Relaxed structures: P21/c MoO2(100) on I41/amd Zr9S2(101)

4 cells of MoO2(100) on 1 of Zr9S2(101), with [010] along [010]; the film is strained by +0.6% and −4.5% in the plane and +1.4% along its normal. The learned potential PET-MAD placed the film on the substrate, for up to three pairs of terminations. DFT then relaxed up to 6 Å on each side of the interface, with the rest of the substrate held and the rest of the film rigid, and the same atoms of each slab alone.

The interface (48 Mo, 96 O, 16 S and 72 Zr atoms), relaxed in r2SCAN+rVV10:
232
Lattice="9.7849 0 0 4.8924 10.77 0 0 0 44.8" pbc="T T F"
Zr 4.89 6.021 6.96
S 7.021 7.447 7.003
S 12.542 7.45 7.002
Zr 4.891 8.968 7.096
Zr 1.551 1.039 7.447
Zr 8.226 1.032 7.447
Zr 7.952 5.199 7.861
Zr 11.615 5.198 7.866
Zr 7.941 9.459 8.458
Zr 11.62 9.461 8.461
Zr 4.89 1.233 8.648
S 2.635 2.974 8.798
S 7.146 2.974 8.796
Zr 4.893 4.324 9.317
Zr 9.784 2.884 9.363
Zr 3.42 7.115 9.642
Zr 6.36 7.112 9.64
Zr 4.892 10.328 9.635
Zr 9.788 6.308 9.919
Zr 2.477 1.188 10.631
Zr 7.303 1.19 10.633
Zr 2.177 4.428 11.006
Zr 7.606 4.429 11.005
S 7.134 9.399 10.953
S 12.433 9.4 10.954
Zr 9.783 9.914 11.124
Zr 4.892 2.126 12.16
Zr 4.892 5.807 12.167
Zr 8.039 7.351 12.242
Zr 11.53 7.351 12.242
Zr 9.785 1.806 12.323
Zr 4.892 8.894 12.316
Zr 9.785 4.774 13.224
S 2.662 5.312 13.524
S 7.123 5.312 13.524
Zr 7.634 10.294 13.487
Zr 11.936 10.294 13.487
Zr 2.446 2.759 13.797
Zr 7.339 2.759 13.797
Zr 9.785 8.302 14.502
Zr 4.892 4.409 14.878
Zr 3.458 7.589 14.866
Zr 6.327 7.589 14.866
Zr 4.892 1.111 15.092
Zr 4.892 10.42 15.307
S 2.23 1.038 15.703
S 7.555 1.038 15.703
Zr 9.785 2.664 15.768
Zr 8.106 5.383 15.991
Zr 11.464 5.383 15.991
Zr 8.039 9.573 16.6
Zr 11.53 9.573 16.6
Zr 3.214 2.993 17.209
Zr 6.571 2.993 17.209
Zr 4.892 5.712 17.433
S 7.123 7.338 17.497
S 12.447 7.338 17.497
Zr 4.892 8.727 17.893
Zr 9.785 7.265 18.109
Zr 1.402 0.788 18.258
Zr 8.356 0.77 18.276
Zr 9.772 4.002 18.375
Zr 4.919 0.09 18.542
Zr 7.356 5.723 19.45
Zr 12.206 5.706 19.424
S 2.169 3.133 19.601
S 7.607 3.143 19.676
Zr 11.797 8.782 19.782
Zr 7.811 8.793 19.858
Zr 4.899 3.692 19.961
Zr 3.099 1.023 20.718
Zr 6.64 1.005 20.736
Zr 4.848 10.072 20.709
Zr 4.848 6.545 20.88
Zr 9.793 2.245 20.962
Zr 9.788 6.442 21.372
Zr 2.405 4.043 22.085
S 12.339 9.758 22.143
S 7.004 9.887 22.133
Zr 7.708 4.135 22.206
Zr 4.712 2.081 22.623
Zr 7.113 7.382 22.817
Zr 12.496 7.213 23.036
O 8.699 5.909 23.192
Zr 9.805 9.646 23.178
Zr 7.508 1.334 23.537
Zr 1.989 1.416 23.533
Zr 5.144 4.821 23.665
Zr 4.867 9.665 23.698
O 3.326 3.36 24.058
O 8.35 3.317 24.182
O 4.018 0.672 24.273
O 8.238 8.498 24.292
O 3.786 6.069 24.556
Mo 9.62 7.009 24.695
O 13.047 8.501 24.687
O 8.796 0.319 24.849
Mo 7.8 5.188 24.97
Mo 2.264 4.93 25.203
Mo 9.62 2.183 25.275
Mo 5.042 2.309 25.298
Mo 4.973 7.504 25.295
O 10.376 9.054 25.288
Mo 7.431 10.252 25.268
Mo 12.031 10.023 25.522
O 5.941 4.044 25.61
O 1.52 1.168 25.744
O 6.414 1.093 25.813
O 10.704 3.772 25.79
O 6.532 6.508 25.842
O 11.179 6.566 25.777
O 5.893 9.217 25.762
O 3.442 4.479 26.804
O 8.972 7.231 26.799
O 3.957 1.856 26.898
O 8.371 4.481 26.855
O 8.821 1.711 27.027
O 3.94 7.134 27.001
O 8.53 9.939 26.971
O 13.267 9.787 27.08
Mo 5.008 3.491 27.426
Mo 7.492 6.081 27.447
Mo 12.197 6.066 27.44
Mo 9.958 8.801 27.38
Mo 2.499 0.694 27.454
Mo 9.841 3.316 27.503
Mo 5.013 8.706 27.518
Mo 7.308 0.62 27.573
O 1.6 2.352 28.231
O 6.491 2.377 28.215
O 10.706 5.034 28.228
O 5.909 5.109 28.238
O 6.566 7.758 28.235
O 5.871 10.43 28.222
O 11.405 7.786 28.252
O 10.724 10.447 28.362
O 3.422 0.697 29.296
O 4.048 3.4 29.266
O 8.937 3.386 29.308
O 3.385 6.043 29.296
O 8.336 6.093 29.286
O 9.003 8.751 29.258
O 8.291 0.657 29.352
O 4.105 8.722 29.352
Mo 2.562 2.37 30.082
Mo 7.455 2.37 30.082
Mo 4.918 5.063 30.085
Mo 9.81 5.063 30.085
Mo 7.455 7.756 30.082
Mo 12.347 7.756 30.082
Mo 4.918 10.448 30.085
Mo 9.81 10.448 30.085
O 1.108 1.216 30.653
O 6 1.216 30.653
O 6.369 3.907 30.657
O 11.262 3.907 30.657
O 6 6.601 30.653
O 10.892 6.601 30.653
O 6.369 9.292 30.657
O 11.262 9.292 30.657
O 3.557 1.922 31.743
O 8.449 1.922 31.743
O 3.92 4.617 31.743
O 8.812 4.617 31.743
O 3.557 7.307 31.743
O 8.449 7.307 31.743
O 8.812 10.002 31.743
O 13.705 10.002 31.743
Mo 5.008 0.762 32.316
Mo 9.9 0.762 32.316
Mo 2.473 3.455 32.316
Mo 7.366 3.455 32.316
Mo 5.008 6.147 32.316
Mo 9.9 6.147 32.316
Mo 7.366 8.839 32.316
Mo 12.258 8.839 32.316
O 5.861 2.459 33.115
O 10.754 2.459 33.115
O 6.51 5.15 33.112
O 11.403 5.15 33.112
O 5.861 7.844 33.115
O 10.754 7.844 33.115
O 6.51 10.535 33.112
O 11.403 10.535 33.112
O 4.07 0.778 34.162
O 8.962 0.778 34.162
O 3.41 3.471 34.164
O 8.303 3.471 34.164
O 4.07 6.163 34.162
O 8.962 6.163 34.162
O 8.303 8.856 34.164
O 13.195 8.856 34.164
Mo 4.89 2.463 34.927
Mo 9.782 2.463 34.927
Mo 2.593 5.157 34.926
Mo 7.485 5.157 34.926
Mo 4.89 7.848 34.927
Mo 9.782 7.848 34.927
Mo 7.485 10.542 34.926
Mo 12.378 10.542 34.926
O 1.523 1.367 35.471
O 6.415 1.367 35.471
O 5.957 4.06 35.467
O 10.85 4.06 35.467
O 6.415 6.752 35.471
O 11.308 6.752 35.471
O 5.957 9.445 35.467
O 10.85 9.445 35.467
O 3.953 2.057 36.689
O 8.846 2.057 36.689
O 3.527 4.747 36.678
O 8.419 4.747 36.678
O 3.953 7.442 36.689
O 8.846 7.442 36.689
O 8.419 10.132 36.678
O 13.311 10.132 36.678
Mo 2.374 0.927 37.115
Mo 7.266 0.927 37.115
Mo 5.114 3.619 37.114
Mo 10.006 3.619 37.114
Mo 7.266 6.312 37.115
Mo 12.159 6.312 37.115
Mo 5.114 9.004 37.114
Mo 10.006 9.004 37.114
O 1.496 2.519 37.873
O 6.388 2.519 37.873
O 5.986 5.212 37.873
O 10.879 5.212 37.873
O 6.388 7.904 37.873
O 11.281 7.904 37.873
O 5.986 10.597 37.873
O 10.879 10.597 37.873

The strained slab of P21/c MoO2(100) alone (48 Mo and 96 O atoms), relaxed in r2SCAN+rVV10:
144
Lattice="9.7849 0 0 4.8924 10.77 0 0 0 26.88" pbc="T T F"
O 4.017 0.661 6.79
O 8.91 0.661 6.79
O 3.553 3.352 6.795
O 8.445 3.352 6.795
O 4.017 6.046 6.79
O 8.909 6.046 6.79
O 8.445 8.737 6.795
O 13.338 8.737 6.795
Mo 4.864 2.299 7.552
Mo 9.757 2.299 7.552
Mo 2.708 4.993 7.553
Mo 7.6 4.993 7.553
Mo 4.864 7.684 7.552
Mo 9.757 7.684 7.552
Mo 7.6 10.378 7.553
Mo 12.492 10.378 7.553
O 1.563 1.173 7.972
O 6.455 1.173 7.972
O 6.004 3.867 7.977
O 10.897 3.867 7.977
O 6.456 6.558 7.972
O 11.348 6.558 7.972
O 6.004 9.253 7.977
O 10.897 9.253 7.977
O 4.025 1.821 9.187
O 8.918 1.821 9.187
O 3.546 4.514 9.188
O 8.438 4.514 9.189
O 4.025 7.206 9.187
O 8.918 7.206 9.187
O 8.438 9.899 9.189
O 13.331 9.899 9.188
Mo 2.49 0.732 9.72
Mo 7.382 0.732 9.72
Mo 5.08 3.425 9.722
Mo 9.973 3.425 9.722
Mo 7.383 6.117 9.72
Mo 12.275 6.117 9.72
Mo 5.081 8.81 9.722
Mo 9.973 8.81 9.722
O 1.684 2.422 10.471
O 6.576 2.422 10.471
O 5.887 5.114 10.473
O 10.78 5.114 10.473
O 6.577 7.807 10.471
O 11.469 7.807 10.471
O 5.887 10.499 10.473
O 10.78 10.499 10.473
O 3.455 0.73 11.545
O 8.347 0.73 11.545
O 4.122 3.422 11.546
O 9.014 3.422 11.545
O 3.455 6.115 11.545
O 8.347 6.114 11.545
O 4.122 8.807 11.545
O 9.014 8.807 11.545
Mo 2.609 2.423 12.322
Mo 7.501 2.423 12.322
Mo 4.965 5.115 12.325
Mo 9.857 5.115 12.325
Mo 7.501 7.808 12.322
Mo 12.394 7.808 12.322
Mo 4.965 10.5 12.325
Mo 9.857 10.5 12.325
O 1.154 1.268 12.893
O 6.046 1.268 12.893
O 6.416 3.959 12.898
O 11.308 3.959 12.898
O 6.047 6.653 12.893
O 10.939 6.653 12.893
O 6.416 9.344 12.898
O 11.308 9.344 12.898
O 3.603 1.974 13.983
O 8.496 1.974 13.983
O 3.966 4.67 13.983
O 8.859 4.67 13.983
O 3.603 7.359 13.983
O 8.496 7.359 13.983
O 8.859 10.055 13.983
O 13.751 10.055 13.983
Mo 5.055 0.815 14.556
Mo 9.947 0.815 14.556
Mo 2.52 3.507 14.556
Mo 7.412 3.507 14.556
Mo 5.055 6.2 14.556
Mo 9.947 6.2 14.556
Mo 7.412 8.892 14.556
Mo 12.305 8.892 14.556
O 5.908 2.511 15.356
O 10.8 2.511 15.356
O 6.557 5.203 15.352
O 11.449 5.203 15.352
O 5.908 7.897 15.356
O 10.8 7.897 15.356
O 6.557 10.588 15.352
O 11.449 10.588 15.352
O 4.117 0.831 16.402
O 9.009 0.831 16.402
O 3.457 3.523 16.404
O 8.349 3.523 16.404
O 4.117 6.216 16.402
O 9.009 6.216 16.402
O 8.349 8.908 16.404
O 13.242 8.908 16.404
Mo 4.936 2.515 17.168
Mo 9.829 2.515 17.168
Mo 2.639 5.21 17.167
Mo 7.532 5.21 17.167
Mo 4.936 7.9 17.168
Mo 9.829 7.9 17.168
Mo 7.532 10.595 17.167
Mo 12.424 10.595 17.167
O 1.569 1.42 17.711
O 6.462 1.42 17.711
O 6.004 4.113 17.707
O 10.896 4.113 17.707
O 6.462 6.804 17.711
O 11.354 6.804 17.711
O 6.004 9.498 17.707
O 10.896 9.498 17.707
O 4 2.109 18.93
O 8.892 2.109 18.93
O 3.573 4.8 18.919
O 8.466 4.8 18.919
O 4 7.494 18.93
O 8.892 7.494 18.93
O 8.466 10.185 18.919
O 13.358 10.185 18.919
Mo 2.421 0.98 19.356
Mo 7.313 0.98 19.356
Mo 5.16 3.672 19.354
Mo 10.053 3.672 19.354
Mo 7.313 6.364 19.356
Mo 12.205 6.364 19.356
Mo 5.16 9.057 19.354
Mo 10.053 9.057 19.354
O 1.542 2.572 20.113
O 6.435 2.572 20.113
O 6.033 5.265 20.114
O 10.925 5.265 20.114
O 6.435 7.957 20.113
O 11.327 7.957 20.113
O 6.033 10.65 20.114
O 10.925 10.65 20.114

The interface (48 Mo, 96 O, 16 S and 72 Zr atoms), relaxed in r2SCAN+rVV10:
232
Lattice="9.7849 0 0 4.8924 10.77 0 0 0 44.8" pbc="T T F"
Zr 4.89 10.245 6.849
Zr 3.502 7.364 6.9
Zr 6.29 7.367 6.902
Zr 9.787 5.54 7.363
Zr 2.532 1.271 7.832
Zr 7.251 1.271 7.838
S 7.112 9.521 8.069
S 12.452 9.518 8.062
Zr 2.506 4.438 8.205
Zr 7.285 4.438 8.202
Zr 9.784 9.847 8.388
Zr 9.788 2.403 8.75
Zr 4.893 2.104 9.211
Zr 4.895 6.026 9.31
Zr 7.977 7.347 9.26
Zr 11.587 7.346 9.256
Zr 4.892 8.968 9.444
Zr 9.787 4.923 10.333
Zr 7.595 10.335 10.563
Zr 11.972 10.334 10.56
S 2.695 5.335 10.677
S 7.091 5.33 10.677
Zr 7.418 2.748 10.843
Zr 2.368 2.753 10.848
Zr 9.784 8.422 11.478
Zr 4.895 4.381 11.952
Zr 6.327 7.633 11.973
Zr 13.237 7.635 11.972
Zr 4.892 1.111 12.179
Zr 4.892 10.42 12.395
S 2.23 1.038 12.79
S 7.555 1.038 12.79
Zr 9.785 2.664 12.855
Zr 8.106 5.383 13.078
Zr 11.464 5.383 13.078
Zr 8.039 9.573 13.688
Zr 11.53 9.573 13.688
Zr 3.214 2.993 14.297
Zr 6.571 2.993 14.297
Zr 4.892 5.712 14.52
S 7.123 7.338 14.585
S 12.447 7.338 14.585
Zr 4.892 8.727 14.981
Zr 9.785 7.265 15.196
Zr 1.434 0.787 15.422
Zr 8.351 0.787 15.422
Zr 9.785 3.967 15.41
Zr 4.892 0.074 15.785
Zr 7.339 5.618 16.491
Zr 12.231 5.618 16.491
S 2.23 3.064 16.764
S 7.555 3.064 16.764
Zr 7.634 8.853 16.801
Zr 11.936 8.853 16.801
Zr 4.892 3.602 17.064
Zr 3.147 1.026 18.046
Zr 6.638 1.026 18.046
Zr 4.892 6.571 17.965
Zr 4.892 10.252 17.972
Zr 9.785 2.569 18.12
Zr 9.785 6.251 18.128
Zr 9.808 9.28 19.03
S 7.159 9.69 19.31
Zr 6.904 3.91 19.354
Zr 2.814 3.97 19.356
S 12.462 9.764 19.371
Zr 7.457 7.149 19.724
Zr 12.098 7.229 19.722
Zr 1.546 1.247 20.482
Zr 8.405 1.31 20.474
Zr 4.839 1.82 20.649
Zr 9.677 4.349 20.573
Zr 4.941 8.831 20.709
Zr 4.864 5.693 20.968
S 11.992 5.489 21.497
S 7.438 5.428 21.589
Zr 8.325 9.638 21.695
Zr 11.539 9.898 21.943
Zr 9.707 6.817 22.368
S 2.976 1.224 22.583
Zr 10.316 2.693 22.924
Zr 6.895 3.233 22.913
Zr 3.363 3.717 22.897
S 8.232 1.094 22.972
Zr 6.651 7.566 23.047
Zr 12.841 7.483 23.141
Zr 5.286 10.383 23.218
Zr 4.839 0.528 24.123
O 10.967 6.795 24.111
O 11.347 9.732 24.18
O 11.554 3.935 24.349
Mo 9.762 8.438 24.534
O 0.886 1.338 24.582
O 6.301 1.877 24.6
O 6.639 4.339 24.631
O 6.553 9.431 24.614
O 5.999 6.838 24.844
Mo 12.319 5.717 25.326
Mo 2.489 0.433 25.407
Mo 7.572 0.455 25.353
Mo 5.175 3.323 25.435
Mo 7.645 5.92 25.42
O 3.407 7.475 25.418
Mo 9.987 3.144 25.527
Mo 5.066 8.45 25.523
O 3.704 1.987 25.782
O 9.069 10.03 25.753
O 8.665 7.501 25.873
O 8.559 2.036 25.995
O 4.033 4.804 26.006
O 9.045 4.754 25.995
O 13.845 10.06 26.01
O 6.506 0.025 26.965
O 11.384 5.43 27.033
O 1.249 2.677 27.11
O 6.096 2.738 27.114
O 6.623 5.423 27.071
O 6.143 8.089 27.14
O 10.956 8.201 27.061
O 6.637 10.693 27.159
Mo 12.419 7.053 27.505
Mo 2.758 1.565 27.596
Mo 7.549 1.574 27.615
Mo 5.073 4.368 27.65
Mo 7.673 7.022 27.609
Mo 9.969 9.648 27.599
Mo 9.973 4.269 27.699
Mo 5.059 9.653 27.677
O 4.274 0.572 28.384
O 9.088 0.585 28.393
O 8.448 3.241 28.395
O 3.581 3.27 28.369
O 4.192 6.04 28.363
O 9.124 5.977 28.406
O 8.461 8.699 28.416
O 13.297 8.673 28.383
O 1.797 1.582 29.435
O 6.684 6.976 29.442
O 11.543 6.991 29.386
O 10.9 9.68 29.401
O 6.657 1.596 29.466
O 6.029 4.305 29.464
O 10.923 4.286 29.476
O 5.998 9.658 29.494
Mo 0.275 0.594 30.224
Mo 5.167 0.594 30.224
Mo 2.63 3.286 30.227
Mo 7.523 3.286 30.227
Mo 5.167 5.979 30.224
Mo 10.059 5.979 30.224
Mo 7.523 8.671 30.227
Mo 12.415 8.671 30.227
O 4.081 2.13 30.8
O 8.974 2.13 30.8
O 3.712 4.824 30.795
O 8.605 4.824 30.795
O 4.081 7.515 30.8
O 8.974 7.515 30.8
O 8.605 10.21 30.795
O 13.497 10.21 30.795
O 1.269 0.145 31.886
O 6.161 0.145 31.886
O 1.632 2.841 31.886
O 6.524 2.841 31.886
O 6.161 5.53 31.886
O 11.054 5.53 31.886
O 6.524 8.226 31.886
O 11.417 8.226 31.886
Mo 5.078 1.678 32.459
Mo 9.97 1.678 32.459
Mo 2.72 4.371 32.459
Mo 7.613 4.371 32.459
Mo 5.078 7.063 32.459
Mo 9.97 7.063 32.459
Mo 7.613 9.756 32.459
Mo 12.505 9.756 32.459
O 3.573 0.683 33.258
O 8.466 0.683 33.258
O 4.222 3.374 33.254
O 9.115 3.374 33.254
O 3.573 6.068 33.258
O 8.466 6.068 33.258
O 4.222 8.759 33.254
O 9.115 8.759 33.254
O 1.122 1.694 34.307
O 6.015 1.694 34.307
O 6.675 4.386 34.304
O 11.567 4.386 34.304
O 6.015 7.079 34.307
O 10.907 7.079 34.307
O 6.675 9.771 34.304
O 11.567 9.771 34.304
Mo 2.602 0.687 35.07
Mo 7.494 0.687 35.07
Mo 5.198 3.381 35.069
Mo 10.09 3.381 35.069
Mo 7.494 6.072 35.07
Mo 12.387 6.072 35.07
Mo 5.198 8.766 35.069
Mo 10.09 8.766 35.069
O 3.669 2.284 35.609
O 8.562 2.284 35.609
O 4.128 4.976 35.613
O 9.02 4.976 35.613
O 3.669 7.669 35.609
O 8.562 7.669 35.609
O 9.02 10.361 35.613
O 13.912 10.361 35.613
O 1.666 0.28 36.832
O 6.558 0.28 36.832
O 6.131 2.971 36.821
O 11.024 2.971 36.821
O 6.558 5.665 36.832
O 11.45 5.665 36.832
O 6.131 8.356 36.821
O 11.024 8.356 36.821
Mo 2.826 1.843 37.257
Mo 7.718 1.843 37.257
Mo 4.979 4.536 37.258
Mo 9.871 4.536 37.258
Mo 7.718 7.228 37.257
Mo 12.611 7.228 37.257
Mo 4.979 9.921 37.258
Mo 9.871 9.921 37.258
O 4.101 0.743 38.015
O 8.993 0.743 38.015
O 3.699 3.436 38.016
O 8.591 3.436 38.016
O 4.101 6.128 38.015
O 8.993 6.128 38.015
O 8.591 8.821 38.016
O 13.483 8.821 38.016

The interface (48 Mo, 96 O, 16 S and 72 Zr atoms), relaxed in r2SCAN+rVV10:
232
Lattice="9.7849 0 0 4.8924 10.77 0 0 0 44.8" pbc="T T F"
Zr 4.888 10.245 6.897
Zr 3.524 7.337 6.958
Zr 6.266 7.338 6.96
Zr 9.798 3.12 7.176
Zr 9.789 6.019 7.379
Zr 2.395 1.262 8
Zr 7.39 1.26 8.006
S 7.122 9.489 8.1
S 12.441 9.486 8.096
Zr 2.486 4.428 8.214
Zr 7.322 4.418 8.215
Zr 9.783 9.78 8.435
Zr 4.893 2.024 9.306
Zr 4.897 6.008 9.393
Zr 7.946 7.357 9.358
Zr 11.62 7.359 9.358
Zr 4.892 8.998 9.517
Zr 9.782 1.666 9.711
Zr 9.787 4.806 10.279
Zr 7.614 10.32 10.64
Zr 11.953 10.32 10.637
S 2.668 5.317 10.73
S 7.118 5.314 10.731
Zr 2.452 2.761 10.982
Zr 7.33 2.758 10.982
Zr 9.783 8.39 11.564
Zr 3.458 7.589 12.043
Zr 6.327 7.589 12.043
Zr 4.892 4.409 12.055
Zr 4.892 1.111 12.269
Zr 4.892 10.42 12.485
S 2.23 1.038 12.881
S 7.555 1.038 12.881
Zr 9.785 2.664 12.945
Zr 8.106 5.383 13.168
Zr 11.464 5.383 13.168
Zr 8.039 9.573 13.778
Zr 11.53 9.573 13.778
Zr 3.214 2.993 14.387
Zr 6.571 2.993 14.387
Zr 4.892 5.712 14.611
S 7.123 7.338 14.675
S 12.447 7.338 14.675
Zr 4.892 8.727 15.071
Zr 9.785 7.265 15.286
Zr 1.434 0.787 15.512
Zr 8.351 0.787 15.512
Zr 9.785 3.967 15.5
Zr 4.892 0.074 15.875
Zr 7.339 5.618 16.581
Zr 12.231 5.618 16.581
S 2.23 3.064 16.854
S 7.555 3.064 16.854
Zr 7.634 8.853 16.891
Zr 11.936 8.853 16.891
Zr 4.892 3.602 17.154
Zr 3.147 1.026 18.136
Zr 6.638 1.026 18.136
Zr 9.79 2.547 18.131
Zr 9.8 6.292 18.089
Zr 4.892 6.571 18.055
Zr 4.892 10.252 18.062
Zr 9.779 9.325 19.235
Zr 6.954 3.9 19.346
Zr 2.835 3.94 19.421
S 7.143 9.729 19.479
S 12.409 9.756 19.522
Zr 7.46 7.214 19.719
Zr 12.054 7.213 19.822
Zr 1.613 1.255 20.584
Zr 8.374 1.293 20.572
Zr 9.748 4.33 20.56
Zr 4.877 1.881 20.71
Zr 4.868 8.788 20.765
Zr 4.884 5.649 20.899
S 7.554 5.46 21.397
S 12.008 5.42 21.566
Zr 8.087 9.604 22.059
Zr 11.448 9.78 22.194
Zr 9.717 6.779 22.437
S 3.246 1.27 22.753
Zr 7.08 3.531 22.779
Zr 10.412 2.494 22.919
Zr 3.536 3.812 23.047
Zr 6.526 7.256 23.006
S 8.1 1.196 23.06
Zr 12.794 7.344 23.251
Zr 5.029 10.179 23.473
O 10.913 6.557 24.205
O 6.829 9.2 24.156
O 11.671 9.193 24.251
O 1.779 3.717 24.364
O 0.974 1.074 24.544
O 5.833 0.977 24.731
O 6.82 3.719 24.771
O 6.039 6.467 24.824
Mo 9.993 8.216 25.132
Mo 7.467 0.163 25.21
Mo 2.69 0.157 25.267
Mo 5.222 2.712 25.26
Mo 2.591 5.418 25.302
Mo 7.626 5.471 25.333
Mo 5.151 8.131 25.387
Mo 9.984 2.792 25.476
O 3.54 7.118 25.587
O 4.149 4.368 25.677
O 13.977 9.841 25.675
O 3.587 1.771 25.821
O 9.057 9.817 25.769
O 8.477 1.719 25.9
O 9.096 4.435 25.948
O 8.587 7.113 25.862
O 10.995 7.705 26.788
O 6.609 10.371 26.881
O 6.611 5.014 27.006
O 11.44 5.001 26.991
O 11.539 10.323 26.956
O 1.2 2.265 27.06
O 6.073 2.288 27.079
O 6.146 7.728 27.071
Mo 9.994 9.275 27.441
Mo 2.738 1.205 27.51
Mo 7.556 1.188 27.548
Mo 5.082 3.93 27.482
Mo 7.635 6.619 27.536
Mo 12.468 6.631 27.473
Mo 5.089 9.331 27.506
Mo 9.979 3.899 27.629
O 4.265 0.203 28.242
O 4.229 5.621 28.22
O 13.325 8.307 28.226
O 9.127 0.233 28.279
O 3.559 2.918 28.272
O 8.439 2.879 28.295
O 9.126 5.606 28.318
O 8.5 8.312 28.285
O 6.019 3.915 29.335
O 11.561 6.603 29.296
O 6.026 9.306 29.329
O 10.919 9.292 29.322
O 1.804 1.198 29.359
O 6.686 1.199 29.388
O 10.918 3.902 29.402
O 6.679 6.604 29.377
Mo 0.28 0.214 30.118
Mo 5.173 0.214 30.118
Mo 2.636 2.906 30.121
Mo 7.528 2.906 30.121
Mo 5.173 5.6 30.118
Mo 10.065 5.6 30.118
Mo 7.528 8.292 30.121
Mo 12.421 8.292 30.121
O 4.087 1.751 30.694
O 8.98 1.751 30.694
O 3.718 4.445 30.689
O 8.61 4.445 30.689
O 4.087 7.136 30.694
O 8.98 7.136 30.694
O 8.61 9.83 30.689
O 13.503 9.83 30.689
O 1.638 2.461 31.779
O 6.53 2.461 31.779
O 6.167 5.151 31.779
O 11.06 5.151 31.779
O 6.53 7.846 31.779
O 11.422 7.846 31.779
O 6.167 10.536 31.779
O 11.06 10.536 31.779
Mo 5.084 1.299 32.352
Mo 9.976 1.299 32.352
Mo 2.726 3.991 32.352
Mo 7.619 3.991 32.352
Mo 5.084 6.684 32.352
Mo 9.976 6.684 32.352
Mo 7.619 9.376 32.352
Mo 12.511 9.376 32.352
O 4.228 2.994 33.148
O 9.12 2.994 33.148
O 4.228 8.379 33.148
O 9.12 8.379 33.148
O 3.579 0.303 33.152
O 8.472 0.303 33.152
O 3.579 5.688 33.152
O 8.472 5.688 33.152
O 1.128 1.315 34.2
O 6.021 1.315 34.2
O 6.68 4.007 34.198
O 11.573 4.007 34.198
O 6.021 6.7 34.2
O 10.913 6.7 34.2
O 6.68 9.392 34.198
O 11.573 9.392 34.198
Mo 2.608 0.307 34.963
Mo 7.5 0.307 34.963
Mo 5.203 3.001 34.963
Mo 10.096 3.001 34.963
Mo 2.608 5.692 34.963
Mo 7.5 5.692 34.963
Mo 5.203 8.386 34.963
Mo 10.096 8.386 34.963
O 3.675 1.904 35.503
O 8.568 1.904 35.503
O 4.133 4.596 35.507
O 9.026 4.596 35.507
O 3.675 7.289 35.503
O 8.568 7.289 35.503
O 9.026 9.981 35.507
O 13.918 9.981 35.507
O 1.245 2.591 36.715
O 6.137 2.591 36.715
O 6.564 5.286 36.725
O 11.456 5.286 36.725
O 6.137 7.976 36.715
O 11.029 7.976 36.715
O 6.564 10.671 36.725
O 11.456 10.671 36.725
Mo 2.832 1.463 37.15
Mo 7.724 1.463 37.15
Mo 4.984 4.156 37.152
Mo 9.877 4.156 37.152
Mo 7.724 6.848 37.15
Mo 12.617 6.848 37.15
Mo 4.984 9.541 37.152
Mo 9.877 9.541 37.152
O 4.106 0.363 37.909
O 8.999 0.363 37.909
O 3.704 3.056 37.91
O 8.597 3.056 37.91
O 4.106 5.748 37.909
O 8.999 5.748 37.909
O 8.597 8.441 37.91
O 13.489 8.441 37.91
